Relaxed structures: P-3m1 HfS2(0001) on Pnnm RuSb2(110)

5 cells of HfS2(0001) on 2 of RuSb2(110), with [1-100] along [001]; the film is strained by +1.8% and −1.2% in the plane and +0.0% along its normal. The learned potential PET-MAD placed the film on the substrate, for up to three pairs of terminations. DFT then relaxed up to 6 Å on each side of the interface, with the rest of the substrate held and the rest of the film rigid, and the same atoms of each slab alone.

The interface (20 Hf, 20 Ru, 40 S and 40 Sb atoms), relaxed in r2SCAN+rVV10:
120
Lattice="-6.4025 0 0 -3.2012 -8.9645 0 0 0 57.6" pbc="T T F"
Sb -6.402 -5.073 6.669
Sb -3.2 -5.073 6.669
Sb -4.799 -0.077 7.613
Sb -1.598 -0.077 7.613
Ru -8.003 -6.514 8.298
Ru -4.802 -6.514 8.298
Ru -6.402 -2.031 8.385
Ru -3.201 -2.031 8.385
Sb -4.798 -3.971 9.195
Sb -1.597 -3.971 9.195
Sb -6.401 -7.074 10.36
Sb -3.199 -7.074 10.36
Sb -6.402 -0.962 10.757
Sb -3.201 -0.962 10.757
Sb -4.802 -4.074 12.026
Sb -1.601 -4.074 12.026
Ru -6.403 -6.042 12.811
Ru -3.201 -6.042 12.811
Ru -4.802 -1.56 12.811
Ru -1.601 -1.56 12.811
Sb -8.003 -8.01 13.596
Sb -4.802 -8.01 13.596
Sb -6.403 -2.111 14.857
Sb -3.201 -2.111 14.857
Sb -6.403 -4.97 15.217
Sb -3.201 -4.97 15.217
Sb -8.003 -8.036 16.478
Sb -4.802 -8.036 16.478
Ru -8.003 -5.522 17.263
Ru -4.802 -5.522 17.263
Ru -6.403 -1.04 17.263
Ru -3.201 -1.04 17.263
Sb -4.802 -3.008 18.048
Sb -1.601 -3.008 18.048
Sb -6.403 -6.074 19.309
Sb -3.201 -6.074 19.309
Sb -6.403 -8.933 19.669
Sb -3.201 -8.933 19.669
Sb -4.802 -3.034 20.93
Sb -1.601 -3.034 20.93
Ru -6.403 -5.002 21.715
Ru -3.201 -5.002 21.715
Ru -4.802 -0.52 21.715
Ru -1.601 -0.52 21.715
Sb -8.003 -6.97 22.5
Sb -4.802 -6.97 22.5
Sb -6.401 -1.078 23.773
Sb -3.201 -1.136 23.752
Sb -3.208 -3.977 24.145
Sb -6.404 -3.947 24.156
Sb -7.952 -7.063 25.33
Sb -4.856 -7.062 25.331
Ru -3.2 -8.944 26.14
Ru -3.198 -0.091 26.1
Ru -7.992 -4.493 26.202
Ru -4.82 -4.5 26.22
Sb -4.815 -1.971 26.941
Sb -1.604 -1.971 26.946
Sb -3.198 -6.104 27.686
Sb -6.426 -5.508 28.007
S -7.21 -4.079 30.533
S -4.059 -2.258 30.519
S -0.847 -0.428 30.512
S -7.248 -7.611 30.578
S -4.027 -5.82 30.611
Hf -1.932 -2.224 31.937
Hf -5.133 -7.634 32.02
Hf -5.104 -4.019 32.046
Hf -5.137 -0.451 31.968
Hf -8.306 -5.845 32.07
S -3.002 -7.644 33.444
S -2.976 -4 33.428
S -6.225 -2.231 33.407
S -3.003 -0.476 33.411
S -6.186 -5.826 33.458
S -7.293 -7.61 36.43
S -4.092 -5.817 36.43
S -7.293 -4.024 36.43
S -4.092 -2.231 36.43
S -0.89 -0.438 36.43
Hf -5.171 -7.609 37.86
Hf -8.372 -5.816 37.86
Hf -5.171 -4.023 37.86
Hf -1.97 -2.23 37.86
Hf -5.171 -0.437 37.86
S -3.05 -7.609 39.29
S -6.252 -5.816 39.29
S -3.05 -4.023 39.29
S -6.252 -2.23 39.29
S -3.05 -0.437 39.29
S -7.293 -7.61 42.315
S -4.092 -5.817 42.315
S -7.293 -4.024 42.315
S -4.092 -2.231 42.315
S -0.89 -0.438 42.315
Hf -5.171 -7.609 43.745
Hf -8.372 -5.816 43.745
Hf -5.171 -4.023 43.745
Hf -1.97 -2.23 43.745
Hf -5.171 -0.437 43.745
S -3.05 -7.609 45.175
S -6.252 -5.816 45.175
S -3.05 -4.023 45.175
S -6.252 -2.23 45.175
S -3.05 -0.437 45.175
S -7.33 -7.605 48.184
S -4.129 -5.812 48.184
S -7.33 -4.019 48.184
S -4.129 -2.226 48.184
S -0.928 -0.433 48.184
Hf -5.213 -7.609 49.613
Hf -8.414 -5.816 49.613
Hf -5.213 -4.023 49.613
Hf -2.011 -2.231 49.613
Hf -5.213 -0.438 49.613
S -3.092 -7.603 51.043
S -6.293 -5.81 51.043
S -3.092 -4.017 51.043
S -6.293 -2.224 51.043
S -3.092 -0.432 51.043

The strained slab of P-3m1 HfS2(0001) alone (20 Hf and 40 S atoms), relaxed in r2SCAN+rVV10:
60
Lattice="-6.4025 0 0 -3.2012 -8.9645 0 0 0 33.6" pbc="T T F"
S -7.245 -7.586 6.567
S -4.043 -5.792 6.567
S -7.245 -3.999 6.566
S -4.043 -2.205 6.568
S -0.842 -0.414 6.567
Hf -5.125 -7.589 7.997
Hf -8.323 -5.794 7.997
Hf -5.12 -4.004 7.997
Hf -1.92 -2.209 7.999
Hf -5.124 -0.416 8.001
S -3.007 -7.584 9.427
S -6.207 -5.791 9.426
S -3.005 -3.999 9.427
S -6.207 -2.206 9.427
S -3.005 -0.413 9.428
S -7.298 -7.582 12.42
S -4.097 -5.789 12.42
S -7.298 -3.996 12.42
S -4.097 -2.203 12.42
S -0.896 -0.41 12.42
Hf -5.176 -7.581 13.851
Hf -8.377 -5.788 13.851
Hf -5.176 -3.995 13.851
Hf -1.975 -2.202 13.851
Hf -5.176 -0.409 13.851
S -3.056 -7.58 15.281
S -6.257 -5.788 15.281
S -3.056 -3.995 15.281
S -6.257 -2.202 15.281
S -3.056 -0.409 15.281
S -7.298 -7.582 18.305
S -4.097 -5.789 18.305
S -7.298 -3.996 18.305
S -4.097 -2.203 18.305
S -0.896 -0.41 18.305
Hf -5.176 -7.581 19.735
Hf -8.377 -5.788 19.735
Hf -5.176 -3.995 19.735
Hf -1.975 -2.202 19.735
Hf -5.176 -0.409 19.735
S -3.056 -7.58 21.165
S -6.257 -5.788 21.165
S -3.056 -3.995 21.165
S -6.257 -2.202 21.165
S -3.056 -0.409 21.165
S -7.336 -7.577 24.174
S -4.134 -5.784 24.174
S -7.336 -3.991 24.174
S -4.134 -2.198 24.174
S -0.933 -0.405 24.174
Hf -5.218 -7.581 25.603
Hf -8.419 -5.788 25.603
Hf -5.218 -3.995 25.603
Hf -2.017 -2.203 25.603
Hf -5.218 -0.41 25.603
S -3.097 -7.575 27.034
S -6.299 -5.782 27.034
S -3.097 -3.989 27.034
S -6.299 -2.196 27.034
S -3.097 -0.404 27.034
